Relaxed point defects in ZnRu2O6 (P42/mnm)

Each is one defect in a periodic cell, named by the atoms that it adds and removes. Nearby atoms may have rearranged, and its site needn't be the most stable one. Unless it was free, the lattice is the bulk crystal's, which may come from another functional.

One O vacancy (O59Ru20Zn10, net moment 2 μB), relaxed in r2SCAN:
89
Lattice="4.5923 0 -9.074 4.5923 4.5923 9.074 4.5923 -9.1847 0" pbc="T T T"
Ru 6.903 -2.31 -7.514
O 8.305 -8.247 -7.439
O 5.53 -0.9 -7.439
O 7.802 -5.947 -6.121
O 5.955 -3.235 -6.128
Ru 4.447 -0.158 -6.057
O 8.364 -8.326 -4.561
Zn 6.885 -6.872 -4.56
O 5.456 -0.844 -4.563
O 10.04 -5.475 -4.539
O 5.421 -5.438 -4.544
O 8.368 -3.746 -4.545
Zn 6.896 -2.322 -4.54
O 5.973 -7.812 -2.996
O 7.819 -5.954 -2.977
Ru 4.584 -4.59 -2.995
Ru 9.189 -4.604 -2.992
O 5.961 -3.23 -2.952
O 3.227 -1.369 -2.956
Ru 4.613 0.007 -2.996
Ru 9.163 -0.018 -2.971
O 5.979 1.381 -2.999
O 10.565 -3.235 -2.938
O 7.811 -1.393 -2.947
Ru 6.881 -6.903 -1.596
O 5.512 -5.522 -1.595
O 10.096 -5.53 -1.587
O 3.66 -3.662 -1.598
O 8.26 -3.678 -1.591
O 5.525 -0.929 -1.6
O 10.102 -0.94 -1.58
O 3.683 0.921 -1.603
O 8.23 0.896 -1.571
Ru 2.297 -2.284 -1.537
Ru 6.885 -2.312 -1.544
Ru 6.875 2.286 -1.526
O 6.071 -7.722 -0.07
O 7.77 -6.018 -0.056
O 3.151 -6.05 0.009
Zn 4.576 -4.593 -0.007
Zn 9.216 -4.55 0.01
O 6.039 -3.164 0.003
O 10.661 -3.152 0.007
O 7.723 -1.468 0.002
O 3.141 -1.444 0.012
Zn 0.012 0.006 0.015
Zn 4.591 -0.037 0.004
Zn 9.188 -0.002 0.008
O 5.984 1.426 -0.026
O 10.631 1.464 0.004
O 7.726 3.141 -0.012
Ru 6.978 -6.812 1.444
Ru 6.877 -2.301 1.549
Ru 6.848 2.269 1.515
O 10.095 -5.55 1.609
O 3.672 -3.693 1.568
O 8.245 -3.686 1.6
Ru 11.484 -2.292 1.554
O 5.513 -0.92 1.59
O 10.098 -0.939 1.579
O 8.224 0.929 1.602
O 5.536 -5.619 1.658
O 3.568 0.932 1.67
O 5.957 -3.238 2.942
O 10.564 -3.237 2.938
O 3.238 -1.407 2.949
O 7.805 -1.38 2.949
O 7.789 -5.992 2.994
Ru 4.6 -4.609 2.999
Ru 9.178 -4.601 3.006
Ru 4.589 0.001 3.017
Ru 9.168 -0.006 2.986
O 5.927 1.361 2.996
O 7.724 3.144 3.015
O 8.33 -3.756 4.545
Zn 6.882 -2.301 4.54
O 8.33 0.833 4.536
Zn 7.018 -6.772 4.614
O 5.436 -0.839 4.552
O 3.698 0.827 4.554
Zn 6.814 2.223 4.585
O 5.418 3.74 4.555
Ru 9.198 -4.579 6.096
O 7.805 -1.366 6.129
O 7.84 -5.947 6.19
O 5.931 1.369 6.165
O 8.285 -3.642 7.493
Ru 6.897 -2.298 7.53
O 5.542 3.695 7.496
